Relaxed structures from a DFT study of Hf(NEtMe)4 adsorbed on Ge(100)-(2×1), with one H on each dimer atom

They can include metastable forms and reference structures, such as a clean host or a free molecule. Learned potentials proposed many of the starting structures, and made any amorphous part.

A slab (C12Ge112H80HfN4), relaxed in r2SCAN+rVV10 with the first 64 atoms held:
209
Lattice="15.9997 0 0 0 15.9997 0 0 0 35" pbc="T T F"
H 0.803 2 5
H 3.196 2 5
H 4.803 2 5
H 7.196 2 5
H 8.803 2 5
H 11.196 2 5
H 12.803 2 5
H 15.196 2 5
H 0.8 6 5.007
H 3.2 6 5.007
H 4.8 6 5.007
H 7.2 6 5.007
H 8.8 6 5.007
H 11.2 6 5.007
H 12.8 6 5.007
H 15.2 6 5.007
H 0.803 10 5
H 3.196 10 5
H 4.803 10 5
H 7.196 10 5
H 8.803 10 5
H 11.196 10 5
H 12.803 10 5
H 15.196 10 5
H 0.8 14 5.007
H 3.2 14 5.007
H 4.8 14 5.007
H 7.2 14 5.007
H 8.8 14 5.007
H 11.2 14 5.007
H 12.8 14 5.007
H 15.2 14 5.007
Ge 2 2 5.937
Ge 6 2 5.937
Ge 10 2 5.937
Ge 14 2 5.937
Ge 2 6 5.937
Ge 6 6 5.937
Ge 10 6 5.937
Ge 14 6 5.937
Ge 2 10 5.937
Ge 6 10 5.937
Ge 10 10 5.937
Ge 14 10 5.937
Ge 2 14 5.937
Ge 6 14 5.937
Ge 10 14 5.937
Ge 14 14 5.937
Ge 2 0 7.352
Ge 6 0 7.352
Ge 10 0 7.352
Ge 14 0 7.352
Ge 2 4 7.352
Ge 6 4 7.352
Ge 10 4 7.352
Ge 14 4 7.352
Ge 2 8 7.352
Ge 6 8 7.352
Ge 10 8 7.352
Ge 14 8 7.352
Ge 2 12 7.352
Ge 6 12 7.352
Ge 10 12 7.352
Ge 14 12 7.352
Ge 0 0.033 8.76
Ge 4.001 0.033 8.763
Ge 7.998 0.033 8.762
Ge 12 0.033 8.758
Ge 0.001 3.968 8.76
Ge 4.001 3.967 8.763
Ge 7.999 3.968 8.761
Ge 12 3.97 8.757
Ge 0 8.031 8.759
Ge 4 8.031 8.761
Ge 7.999 8.031 8.76
Ge 12.001 8.031 8.758
Ge 0 11.968 8.758
Ge 4 11.972 8.762
Ge 7.999 11.97 8.759
Ge 12.001 11.965 8.754
Ge 0.001 6 10.086
Ge 4.002 5.999 10.089
Ge 7.999 6 10.088
Ge 12.003 6.001 10.084
Ge 0.001 13.999 10.083
Ge 4.001 14.002 10.094
Ge 7.996 14 10.088
Ge 12 13.995 10.074
Ge 0.004 2 10.26
Ge 4.004 2 10.267
Ge 7.994 2.001 10.263
Ge 11.999 2.004 10.252
Ge 3.999 10.002 10.257
Ge 8.001 10.001 10.254
Ge 12.004 9.999 10.253
Ge 15.998 10 10.253
Ge 2 6 11.45
Ge 10.003 6.004 11.444
Ge 14.002 5.998 11.45
Ge 10.004 13.996 11.436
Ge 13.996 13.993 11.437
Ge 6.001 5.998 11.456
Ge 1.996 14.005 11.451
Ge 6 14.004 11.462
Ge 2.003 1.997 11.728
Ge 6 2 11.741
Ge 10 2.004 11.714
Ge 13.998 2.002 11.713
Ge 1.995 10.002 11.715
Ge 6.001 10.004 11.716
Ge 10.005 10.001 11.71
Ge 14.001 10 11.718
Ge 2.001 4.119 13.011
Ge 6.001 4.124 13.031
Ge 10.002 4.123 13.003
Ge 14.001 4.116 13.011
Ge 1.997 7.887 13.005
Ge 6.001 7.89 13.004
Ge 10.006 7.888 13.001
Ge 14.002 7.882 13.008
Ge 1.993 12.118 13.003
Ge 6.001 12.114 13.014
Ge 10.005 12.117 12.997
Ge 14 12.118 13.007
Ge 2.003 15.88 13.024
Ge 5.996 15.878 13.036
Ge 10.007 15.88 12.989
Ge 13.994 15.879 12.984
Ge 0.002 4.751 14.273
Ge 3.993 4.772 14.276
Ge 8.014 4.777 14.27
Ge 12 4.754 14.268
Ge 0.001 7.247 14.271
Ge 12.001 7.25 14.268
Ge 3.999 7.264 14.265
Ge 8.005 7.267 14.262
Ge 3.992 12.738 14.267
Ge 8.011 12.744 14.265
Ge 11.999 12.754 14.264
Ge 15.998 12.76 14.27
Ge 3.995 15.23 14.295
Ge 8.022 15.238 14.26
Ge 12.002 15.249 14.257
Ge 15.981 15.255 14.258
H 6.651 2.243 15.493
H 0.005 4.215 15.716
H 11.995 4.219 15.711
H 3.963 4.267 15.728
H 8.053 4.264 15.72
H 0.001 7.785 15.712
H 3.999 7.801 15.707
H 8.007 7.802 15.705
H 11.998 7.786 15.71
H -0.001 12.226 15.714
H 3.972 12.179 15.701
H 8.029 12.208 15.707
H 11.995 12.22 15.707
H 3.993 15.737 15.747
H 8.083 15.766 15.702
H 12.003 15.791 15.697
H 15.913 15.805 15.689
H 2.165 1.298 15.937
H 4.949 1.992 15.907
C 5.969 1.974 16.303
H 6.202 0.946 16.595
H 6.482 14.163 16.741
H 1.981 14.873 16.823
C 2.201 1.593 17
H 2.798 2.504 17.073
H 5.839 3.946 17.143
H 4.793 13.978 17.179
H 1.168 1.838 17.294
C 6.112 2.93 17.473
H 5.994 11.892 17.633
C 5.799 14.045 17.603
N 2.756 0.549 17.838
H 7.174 2.994 17.772
C 1.93 15.357 17.818
H 0.872 15.636 17.951
H 7.926 15.592 18.125
C 6.128 12.736 18.313
N 5.86 15.22 18.446
N 5.284 2.55 18.603
H 7.161 12.714 18.663
H 1.71 13.441 18.785
H 3.359 14.044 18.817
Hf 4.51 0.677 18.905
C 2.309 14.347 18.89
C 7.193 15.517 18.944
H 4.863 4.534 19.203
H 5.473 12.593 19.176
H 7.199 0.482 19.469
C 5.272 3.597 19.609
H 7.562 14.767 19.656
H 2.148 14.754 19.889
H 6.284 3.82 19.98
H 4.664 3.305 20.467
H 2.407 1.733 20.641
N 4.12 0.547 20.895
H 5.534 15.093 21.333
C 2.963 1.23 21.439
H 2.27 0.526 21.927
C 4.82 15.728 21.868
H 3.226 1.997 22.181
H 4.107 15.045 22.361
H 6.292 1.196 22.468
C 5.566 0.528 22.934
H 4.885 1.134 23.534
H 6.098 15.858 23.614

A slab (C12Ge112H80HfN4), relaxed in r2SCAN+rVV10 with the first 64 atoms held:
209
Lattice="15.9997 0 0 0 15.9997 0 0 0 35" pbc="T T F"
H 0.803 2 5
H 3.196 2 5
H 4.803 2 5
H 7.196 2 5
H 8.803 2 5
H 11.196 2 5
H 12.803 2 5
H 15.196 2 5
H 0.8 6 5.007
H 3.2 6 5.007
H 4.8 6 5.007
H 7.2 6 5.007
H 8.8 6 5.007
H 11.2 6 5.007
H 12.8 6 5.007
H 15.2 6 5.007
H 0.803 10 5
H 3.196 10 5
H 4.803 10 5
H 7.196 10 5
H 8.803 10 5
H 11.196 10 5
H 12.803 10 5
H 15.196 10 5
H 0.8 14 5.007
H 3.2 14 5.007
H 4.8 14 5.007
H 7.2 14 5.007
H 8.8 14 5.007
H 11.2 14 5.007
H 12.8 14 5.007
H 15.2 14 5.007
Ge 2 2 5.937
Ge 6 2 5.937
Ge 10 2 5.937
Ge 14 2 5.937
Ge 2 6 5.937
Ge 6 6 5.937
Ge 10 6 5.937
Ge 14 6 5.937
Ge 2 10 5.937
Ge 6 10 5.937
Ge 10 10 5.937
Ge 14 10 5.937
Ge 2 14 5.937
Ge 6 14 5.937
Ge 10 14 5.937
Ge 14 14 5.937
Ge 2 0 7.352
Ge 6 0 7.352
Ge 10 0 7.352
Ge 14 0 7.352
Ge 2 4 7.352
Ge 6 4 7.352
Ge 10 4 7.352
Ge 14 4 7.352
Ge 2 8 7.352
Ge 6 8 7.352
Ge 10 8 7.352
Ge 14 8 7.352
Ge 2 12 7.352
Ge 6 12 7.352
Ge 10 12 7.352
Ge 14 12 7.352
Ge 0 0.032 8.759
Ge 4.002 0.032 8.762
Ge 7.999 0.033 8.763
Ge 12.001 0.034 8.759
Ge 0 3.968 8.76
Ge 4.001 3.966 8.762
Ge 7.999 3.966 8.763
Ge 11.999 3.966 8.761
Ge -0.001 8.032 8.757
Ge 4 8.029 8.758
Ge 7.999 8.029 8.76
Ge 12.002 8.03 8.756
Ge 0 11.969 8.757
Ge 4 11.97 8.758
Ge 8 11.971 8.76
Ge 12.001 11.97 8.757
Ge 4.001 5.998 10.087
Ge 7.997 5.998 10.089
Ge 12 6 10.083
Ge 15.996 6.001 10.082
Ge 0.002 14 10.084
Ge 4.003 14 10.087
Ge 8 14.001 10.09
Ge 12.003 14.002 10.082
Ge 12.005 9.999 10.249
Ge 0.001 2 10.259
Ge 4.006 1.999 10.266
Ge 7.997 1.999 10.268
Ge 11.997 1.998 10.262
Ge 3.998 9.999 10.251
Ge 8.001 10 10.252
Ge 15.997 10.001 10.252
Ge 1.996 6.006 11.441
Ge 10.002 6.001 11.446
Ge 13.998 5.999 11.449
Ge 2.001 14.001 11.447
Ge 10.006 14.006 11.446
Ge 14.002 13.997 11.446
Ge 5.998 5.994 11.457
Ge 6 13.997 11.456
Ge 2.002 1.999 11.722
Ge 6.001 1.997 11.744
Ge 9.997 1.994 11.73
Ge 14 2 11.72
Ge 1.996 10.002 11.709
Ge 5.998 10 11.708
Ge 10.008 9.999 11.704
Ge 14 10 11.716
Ge 1.995 4.125 12.998
Ge 5.997 4.122 13.038
Ge 10.002 4.121 13.006
Ge 13.998 4.118 13.011
Ge 1.994 7.89 12.999
Ge 5.998 7.89 12.999
Ge 10.005 7.889 13
Ge 13.998 7.882 13.007
Ge 1.998 12.115 12.999
Ge 6 12.106 13.006
Ge 10.012 12.113 12.986
Ge 14.001 12.116 13.007
Ge 2.004 15.879 13.012
Ge 6.006 15.869 13.03
Ge 9.995 15.875 13.025
Ge 14.002 15.878 13.004
Ge 0.001 4.756 14.267
Ge 3.979 4.781 14.268
Ge 8.013 4.783 14.267
Ge 11.998 4.754 14.272
Ge 11.999 7.25 14.268
Ge 0 7.251 14.266
Ge 3.995 7.27 14.259
Ge 8.002 7.272 14.259
Ge 0.003 12.749 14.266
Ge 3.996 12.733 14.267
Ge 8.015 12.717 14.251
Ge 11.999 12.748 14.266
Ge 0.001 15.244 14.269
Ge 3.997 15.228 14.279
Ge 8.004 15.21 14.289
Ge 12.008 15.244 14.271
H 0.008 4.22 15.71
H 11.994 4.218 15.715
H 3.916 4.284 15.719
H 8.053 4.292 15.721
H 0.002 7.788 15.708
H 3.995 7.803 15.703
H 8.001 7.804 15.703
H 11.997 7.789 15.71
H 8.05 12.136 15.674
H 0.005 12.211 15.708
H 3.981 12.184 15.705
H 11.992 12.207 15.707
H 3.98 15.749 15.725
H 7.983 15.702 15.749
H -0.001 15.778 15.712
H 12.036 15.779 15.712
H 6.179 2.944 15.907
H 9.769 1.196 15.988
H 6.193 1.2 16.146
H 4.686 2.098 16.36
C 5.774 2.139 16.535
H 6.073 13.578 16.63
H 8.657 2.379 16.699
C 9.429 1.645 16.937
H 5.913 4.943 17.035
H 10.029 14.956 17.268
H 10.291 2.186 17.357
H 7.626 13.935 17.387
C 6.564 13.785 17.596
H 4.071 14.339 17.627
N 8.924 0.649 17.86
N 6.093 2.295 17.939
C 6.054 4.787 18.107
C 9.921 15.632 18.138
H 6.465 12.871 18.204
N 5.985 14.939 18.247
H 10.908 0.107 18.262
H 3.829 0.723 18.256
H 7.125 4.832 18.315
H 4.389 3.441 18.361
C 4.58 14.709 18.533
C 5.476 3.448 18.56
H 5.563 5.613 18.626
Hf 7.032 0.655 18.674
C 3.858 15.951 19.028
H 4.481 13.902 19.279
H 8.629 14.337 19.335
H 2.832 15.709 19.308
C 9.611 14.82 19.387
H 10.349 14.026 19.517
H 5.595 3.354 19.644
H 4.348 0.378 19.911
H 8.503 2.43 20.319
H 9.624 15.454 20.275
N 7.129 0.884 20.689
C 8.029 1.918 21.165
H 6.057 15.212 21.281
C 6.596 0.045 21.746
H 8.838 1.501 21.786
H 7.52 2.689 21.759
H 4.834 1.233 22.173
H 7.425 15.595 22.319
C 5.663 0.769 22.713
H 6.185 1.552 23.265
H 5.25 0.07 23.443

A slab (C12Ge112H80HfN4), relaxed in r2SCAN+rVV10 with the first 64 atoms held:
209
Lattice="15.9997 0 0 0 15.9997 0 0 0 35" pbc="T T F"
H 0.803 2 5
H 3.196 2 5
H 4.803 2 5
H 7.196 2 5
H 8.803 2 5
H 11.196 2 5
H 12.803 2 5
H 15.196 2 5
H 0.8 6 5.007
H 3.2 6 5.007
H 4.8 6 5.007
H 7.2 6 5.007
H 8.8 6 5.007
H 11.2 6 5.007
H 12.8 6 5.007
H 15.2 6 5.007
H 0.803 10 5
H 3.196 10 5
H 4.803 10 5
H 7.196 10 5
H 8.803 10 5
H 11.196 10 5
H 12.803 10 5
H 15.196 10 5
H 0.8 14 5.007
H 3.2 14 5.007
H 4.8 14 5.007
H 7.2 14 5.007
H 8.8 14 5.007
H 11.2 14 5.007
H 12.8 14 5.007
H 15.2 14 5.007
Ge 2 2 5.937
Ge 6 2 5.937
Ge 10 2 5.937
Ge 14 2 5.937
Ge 2 6 5.937
Ge 6 6 5.937
Ge 10 6 5.937
Ge 14 6 5.937
Ge 2 10 5.937
Ge 6 10 5.937
Ge 10 10 5.937
Ge 14 10 5.937
Ge 2 14 5.937
Ge 6 14 5.937
Ge 10 14 5.937
Ge 14 14 5.937
Ge 2 0 7.352
Ge 6 0 7.352
Ge 10 0 7.352
Ge 14 0 7.352
Ge 2 4 7.352
Ge 6 4 7.352
Ge 10 4 7.352
Ge 14 4 7.352
Ge 2 8 7.352
Ge 6 8 7.352
Ge 10 8 7.352
Ge 14 8 7.352
Ge 2 12 7.352
Ge 6 12 7.352
Ge 10 12 7.352
Ge 14 12 7.352
Ge 0 0.03 8.754
Ge 4 0.029 8.757
Ge 8.001 0.027 8.76
Ge 11.999 0.027 8.759
Ge -0.001 3.968 8.753
Ge 4 3.971 8.757
Ge 8 3.973 8.76
Ge 12 3.969 8.758
Ge 0.001 8.032 8.758
Ge 4.001 8.035 8.762
Ge 8 8.036 8.765
Ge 11.998 8.034 8.762
Ge -0.001 11.965 8.757
Ge 4.002 11.967 8.762
Ge 8 11.965 8.764
Ge 11.998 11.967 8.763
Ge 0.001 5.997 10.078
Ge 4.002 6.002 10.086
Ge 8 6.004 10.092
Ge 11.998 6 10.086
Ge -0.001 13.998 10.076
Ge 4.003 13.998 10.086
Ge 8.001 13.995 10.092
Ge 11.994 13.997 10.092
Ge 3.997 2 10.246
Ge 8.001 2 10.248
Ge 12.002 1.998 10.249
Ge 15.997 2 10.244
Ge 0.002 9.999 10.258
Ge 4.007 10.001 10.268
Ge 7.998 10.001 10.275
Ge 11.993 10.001 10.268
Ge 1.998 5.996 11.441
Ge 14.003 5.995 11.44
Ge 1.995 13.996 11.437
Ge 14.002 14.003 11.441
Ge 5.998 6.006 11.456
Ge 10.002 6.003 11.455
Ge 6.001 13.996 11.454
Ge 9.997 13.992 11.465
Ge 1.994 2 11.7
Ge 5.998 2 11.7
Ge 10.003 1.996 11.705
Ge 14.003 1.997 11.707
Ge 2.002 10.001 11.723
Ge 6 10.006 11.749
Ge 9.996 10.002 11.748
Ge 14.001 9.999 11.718
Ge 1.995 4.109 12.995
Ge 5.995 4.107 12.994
Ge 10.003 4.105 12.995
Ge 14.005 4.11 12.996
Ge 1.998 7.875 13.001
Ge 5.997 7.878 13.036
Ge 10.003 7.875 13.035
Ge 14.006 7.875 12.998
Ge 2.001 12.124 13.008
Ge 5.997 12.134 13.04
Ge 9.99 12.122 13.05
Ge 14.006 12.122 12.998
Ge 1.991 15.886 12.98
Ge 6 15.894 12.992
Ge 9.999 15.889 13.005
Ge 14.003 15.885 13.001
Ge 3.99 15.279 14.239
Ge 0.001 4.745 14.262
Ge 3.995 4.729 14.257
Ge 7.999 4.716 14.254
Ge 12.005 4.729 14.256
Ge 0.002 7.24 14.264
Ge 3.983 7.22 14.271
Ge 8 7.205 14.279
Ge 12.02 7.22 14.265
Ge 0.001 12.758 14.266
Ge 3.985 12.781 14.283
Ge 7.99 12.797 14.307
Ge 12.018 12.768 14.266
Ge 0.004 15.253 14.261
Ge 7.995 15.284 14.271
Ge 12.003 15.262 14.264
H 5.224 10.124 15.513
H 0.001 4.206 15.704
H 3.994 4.19 15.699
H 7.999 4.178 15.696
H 12.007 4.193 15.698
H 3.934 7.723 15.721
H 7.999 7.679 15.74
H 12.076 7.72 15.718
H 0.001 7.776 15.707
H 9.215 10.165 15.679
H -0.001 12.224 15.709
H 3.965 12.264 15.731
H 12.083 12.257 15.714
H 0.012 15.794 15.701
H 7.998 15.83 15.709
H 12.007 15.795 15.707
H 3.978 15.881 15.651
H 7.974 12.313 15.771
H 6.938 10.239 15.944
H 10.15 8.801 16.303
C 5.958 9.92 16.311
H 5.996 8.829 16.433
H 10.827 10.425 16.358
C 9.906 9.851 16.466
H 5.512 13.842 16.685
H 10.209 12.55 17.017
H 3.577 10.227 17.238
H 5.896 15.38 17.443
N 5.618 10.613 17.532
H 3.458 14.981 17.613
C 5.546 14.358 17.652
H 8.433 9.347 17.944
C 9.291 10.029 17.851
H 4.642 8.058 18.056
C 4.317 10.213 18.056
N 8.84 11.378 18.149
C 9.882 12.377 18.052
C 4.138 14.403 18.242
H 3.736 13.391 18.33
H 9.525 13.335 18.437
N 6.502 13.678 18.508
H 10.025 9.695 18.603
H 10.773 12.089 18.63
C 4.313 8.847 18.736
Hf 6.906 11.694 18.693
H 3.978 10.963 18.781
H 3.31 8.588 19.083
H 7.651 15.355 19.108
H 4.141 14.857 19.235
C 7.054 14.538 19.54
H 4.987 8.861 19.596
H 7.713 13.968 20.206
H 6.281 14.991 20.177
H 8.078 8.982 20.284
H 4.865 12.545 20.466
N 6.498 11.216 20.647
H 9.09 10.344 20.784
C 8.333 9.634 21.124
C 5.302 11.844 21.184
H 4.529 11.101 21.438
C 7.106 10.357 21.64
H 8.77 9.011 21.906
H 6.366 9.616 21.988
H 5.519 12.414 22.1
H 7.374 10.946 22.534

A slab (C12Ge112H80HfN4), relaxed in r2SCAN+rVV10 with the first 64 atoms held:
209
Lattice="15.9997 0 0 0 15.9997 0 0 0 35" pbc="T T F"
H 0.803 2 5
H 3.196 2 5
H 4.803 2 5
H 7.196 2 5
H 8.803 2 5
H 11.196 2 5
H 12.803 2 5
H 15.196 2 5
H 0.8 6 5.007
H 3.2 6 5.007
H 4.8 6 5.007
H 7.2 6 5.007
H 8.8 6 5.007
H 11.2 6 5.007
H 12.8 6 5.007
H 15.2 6 5.007
H 0.803 10 5
H 3.196 10 5
H 4.803 10 5
H 7.196 10 5
H 8.803 10 5
H 11.196 10 5
H 12.803 10 5
H 15.196 10 5
H 0.8 14 5.007
H 3.2 14 5.007
H 4.8 14 5.007
H 7.2 14 5.007
H 8.8 14 5.007
H 11.2 14 5.007
H 12.8 14 5.007
H 15.2 14 5.007
Ge 2 2 5.937
Ge 6 2 5.937
Ge 10 2 5.937
Ge 14 2 5.937
Ge 2 6 5.937
Ge 6 6 5.937
Ge 10 6 5.937
Ge 14 6 5.937
Ge 2 10 5.937
Ge 6 10 5.937
Ge 10 10 5.937
Ge 14 10 5.937
Ge 2 14 5.937
Ge 6 14 5.937
Ge 10 14 5.937
Ge 14 14 5.937
Ge 2 0 7.352
Ge 6 0 7.352
Ge 10 0 7.352
Ge 14 0 7.352
Ge 2 4 7.352
Ge 6 4 7.352
Ge 10 4 7.352
Ge 14 4 7.352
Ge 2 8 7.352
Ge 6 8 7.352
Ge 10 8 7.352
Ge 14 8 7.352
Ge 2 12 7.352
Ge 6 12 7.352
Ge 10 12 7.352
Ge 14 12 7.352
Ge 0.001 0.032 8.76
Ge 4 0.032 8.76
Ge 8.001 0.032 8.761
Ge 12 0.033 8.761
Ge -0.001 3.968 8.76
Ge 4 3.968 8.76
Ge 8 3.967 8.761
Ge 12 3.967 8.761
Ge 0.001 8.031 8.759
Ge 3.999 8.033 8.758
Ge 8 8.03 8.76
Ge 11.999 8.028 8.76
Ge 0 11.969 8.758
Ge 4 11.971 8.759
Ge 7.999 11.97 8.759
Ge 12.002 11.967 8.757
Ge 0 6 10.085
Ge 3.996 6.002 10.082
Ge 8.001 5.999 10.088
Ge 11.996 5.997 10.089
Ge 0 14 10.085
Ge 4.001 14.002 10.087
Ge 7.999 14.001 10.088
Ge 12.003 13.998 10.082
Ge 4.001 2 10.26
Ge 8.003 2 10.262
Ge 11.997 2.001 10.262
Ge 15.997 2 10.259
Ge 0.003 10 10.254
Ge 3.998 10.003 10.254
Ge 7.998 10 10.254
Ge 12.002 9.998 10.252
Ge 1.999 6 11.45
Ge 5.995 6.006 11.443
Ge 14 6.001 11.447
Ge 1.999 13.998 11.447
Ge 10.005 13.995 11.441
Ge 14.001 14.002 11.448
Ge 9.998 5.991 11.46
Ge 5.999 14.008 11.454
Ge 1.998 2.001 11.718
Ge 6.002 1.998 11.723
Ge 10.001 2 11.732
Ge 13.996 1.997 11.724
Ge 2.001 10.003 11.72
Ge 5.995 10.006 11.714
Ge 10.001 9.997 11.708
Ge 14.003 9.999 11.711
Ge 1.998 4.118 13.01
Ge 5.995 4.124 12.999
Ge 9.996 4.115 13.037
Ge 13.998 4.12 13.008
Ge 1.999 7.883 13.008
Ge 5.994 7.89 13
Ge 10.001 7.886 13.002
Ge 14.001 7.885 13.004
Ge 2.003 12.12 13.013
Ge 5.999 12.121 13.007
Ge 10.001 12.108 12.996
Ge 14.004 12.115 12.999
Ge 1.998 15.882 13.002
Ge 6.01 15.885 13.025
Ge 10.004 15.871 13.003
Ge 13.995 15.879 13.018
Ge 4 4.754 14.268
Ge 7.979 4.776 14.268
Ge 12.007 4.765 14.277
Ge 15.997 4.754 14.27
Ge -0.001 7.25 14.268
Ge 3.999 7.25 14.268
Ge 7.995 7.267 14.258
Ge 12.001 7.259 14.265
Ge 8.005 12.746 14.258
Ge 12.002 12.733 14.256
Ge -0.001 12.751 14.269
Ge 4.003 12.758 14.276
Ge 0.001 15.247 14.27
Ge 8.018 15.239 14.273
Ge 11.995 15.226 14.273
Ge 3.994 15.255 14.27
H 10.331 1.96 15.487
H 4.008 4.216 15.711
H 15.996 4.219 15.713
H 7.918 4.283 15.722
H 12.038 4.251 15.726
H 4.002 7.786 15.711
H 7.993 7.799 15.702
H 12.001 7.798 15.706
H 15.997 7.786 15.711
H 4.005 12.225 15.72
H 8.005 12.196 15.696
H 12.01 12.179 15.691
H 15.994 12.214 15.711
H 8.078 15.74 15.729
H 11.976 15.729 15.724
H 0.005 15.781 15.714
H 3.96 15.796 15.71
H 8.724 1.964 16.228
C 9.781 2.162 16.425
H 6.187 1.103 16.547
H 9.888 3.239 16.626
H 6.142 14.604 16.588
H 12.248 1.602 16.835
H 10.026 14.196 16.891
N 10.277 1.358 17.517
C 6.43 1.066 17.626
C 6.502 14.634 17.632
H 9.765 12.635 17.66
C 11.673 1.657 17.776
H 7.066 1.943 17.82
H 11.355 13.419 17.756
C 10.269 13.603 17.784
H 7.171 13.784 17.776
N 7.2 15.867 17.918
H 11.772 2.702 18.118
H 4.434 0.425 18.208
H 4.663 2.171 18.197
H 5.625 14.48 18.273
C 5.145 1.22 18.433
H 12.307 15.693 18.432
Hf 9.079 0.148 18.675
C 12.301 0.724 18.796
H 13.33 1.021 19.003
N 9.87 14.307 18.987
H 5.361 1.196 19.503
H 11.757 0.74 19.747
H 9.691 11.599 19.718
H 10.183 2.614 20.214
H 11.35 13.429 20.188
C 10.268 13.643 20.213
N 8.875 1.03 20.492
C 9.507 12.348 20.49
H 8.433 12.542 20.526
H 7.308 15.692 20.897
C 9.548 2.209 21.008
H 10.108 14.339 21.043
H 8.806 2.991 21.239
C 7.864 0.498 21.389
H 9.813 11.92 21.446
H 7.135 1.271 21.679
H 11.131 1.164 22.06
C 10.4 1.954 22.25
H 8.289 0.079 22.31
H 10.939 2.86 22.535
H 9.79 1.65 23.102

A slab (Ge112H48), relaxed in r2SCAN+rVV10 with the first 64 atoms held:
160
Lattice="15.9997 0 0 0 15.9997 0 0 0 28" pbc="T T F"
H 0.803 2 5
H 3.196 2 5
H 4.803 2 5
H 7.196 2 5
H 8.803 2 5
H 11.196 2 5
H 12.803 2 5
H 15.196 2 5
H 0.8 6 5.007
H 3.2 6 5.007
H 4.8 6 5.007
H 7.2 6 5.007
H 8.8 6 5.007
H 11.2 6 5.007
H 12.8 6 5.007
H 15.2 6 5.007
H 0.803 10 5
H 3.196 10 5
H 4.803 10 5
H 7.196 10 5
H 8.803 10 5
H 11.196 10 5
H 12.803 10 5
H 15.196 10 5
H 0.8 14 5.007
H 3.2 14 5.007
H 4.8 14 5.007
H 7.2 14 5.007
H 8.8 14 5.007
H 11.2 14 5.007
H 12.8 14 5.007
H 15.2 14 5.007
Ge 2 2 5.937
Ge 6 2 5.937
Ge 10 2 5.937
Ge 14 2 5.937
Ge 2 6 5.937
Ge 6 6 5.937
Ge 10 6 5.937
Ge 14 6 5.937
Ge 2 10 5.937
Ge 6 10 5.937
Ge 10 10 5.937
Ge 14 10 5.937
Ge 2 14 5.937
Ge 6 14 5.937
Ge 10 14 5.937
Ge 14 14 5.937
Ge 2 0 7.352
Ge 6 0 7.352
Ge 10 0 7.352
Ge 14 0 7.352
Ge 2 4 7.352
Ge 6 4 7.352
Ge 10 4 7.352
Ge 14 4 7.352
Ge 2 8 7.352
Ge 6 8 7.352
Ge 10 8 7.352
Ge 14 8 7.352
Ge 2 12 7.352
Ge 6 12 7.352
Ge 10 12 7.352
Ge 14 12 7.352
Ge 0 0.032 8.76
Ge 4 0.032 8.759
Ge 8 0.031 8.76
Ge 12 0.032 8.76
Ge 0 3.968 8.76
Ge 4 3.969 8.759
Ge 8 3.969 8.76
Ge 12 3.969 8.759
Ge 0 8.032 8.76
Ge 4 8.032 8.76
Ge 8 8.032 8.76
Ge 12 8.032 8.76
Ge 0 11.969 8.76
Ge 4 11.969 8.76
Ge 8 11.969 8.759
Ge 12 11.968 8.759
Ge 0 6 10.086
Ge 4 6 10.086
Ge 8 6 10.086
Ge 12 6 10.086
Ge 0 14 10.086
Ge 4 14.001 10.087
Ge 8 14 10.086
Ge 12 14 10.085
Ge 0 2 10.258
Ge 4 2 10.257
Ge 8.001 2 10.257
Ge 12 2 10.257
Ge 0 10 10.257
Ge 4 10 10.257
Ge 8.001 10 10.257
Ge 12 10 10.258
Ge 2 6.001 11.448
Ge 6 6 11.45
Ge 10 6 11.449
Ge 14 5.999 11.449
Ge 2 14.001 11.45
Ge 6 14 11.449
Ge 10 14 11.448
Ge 13.999 13.999 11.448
Ge 2 2.001 11.719
Ge 6 2.001 11.718
Ge 10.001 2 11.719
Ge 14 2 11.72
Ge 2 10 11.719
Ge 6.001 10 11.718
Ge 10 10 11.72
Ge 14 10 11.72
Ge 2 4.119 13.007
Ge 6 4.118 13.009
Ge 10 4.118 13.008
Ge 14 4.118 13.009
Ge 2 7.882 13.009
Ge 6 7.883 13.008
Ge 10 7.882 13.008
Ge 14 7.882 13.008
Ge 2 12.118 13.008
Ge 6 12.117 13.008
Ge 10 12.118 13.009
Ge 14 12.118 13.009
Ge 2 15.883 13.009
Ge 6 15.883 13.008
Ge 10 15.881 13.008
Ge 14 15.881 13.008
Ge 0.001 4.753 14.27
Ge 3.999 4.753 14.269
Ge 8.001 4.753 14.269
Ge 12 4.753 14.27
Ge 0 7.248 14.269
Ge 4 7.248 14.27
Ge 8 7.248 14.27
Ge 12 7.248 14.27
Ge 0.001 12.752 14.27
Ge 4 12.752 14.27
Ge 8 12.753 14.269
Ge 11.999 12.753 14.27
Ge 0 15.248 14.27
Ge 4 15.248 14.269
Ge 8 15.248 14.269
Ge 12 15.248 14.269
H 0 4.218 15.712
H 4 4.216 15.711
H 7.999 4.216 15.711
H 12.001 4.218 15.712
H 0 7.783 15.712
H 4 7.784 15.712
H 8 7.784 15.711
H 12.001 7.784 15.712
H 0 12.217 15.712
H 4.001 12.219 15.712
H 7.999 12.216 15.711
H 12 12.217 15.712
H 0 15.784 15.712
H 4.001 15.784 15.711
H 7.999 15.785 15.71
H 12 15.783 15.712
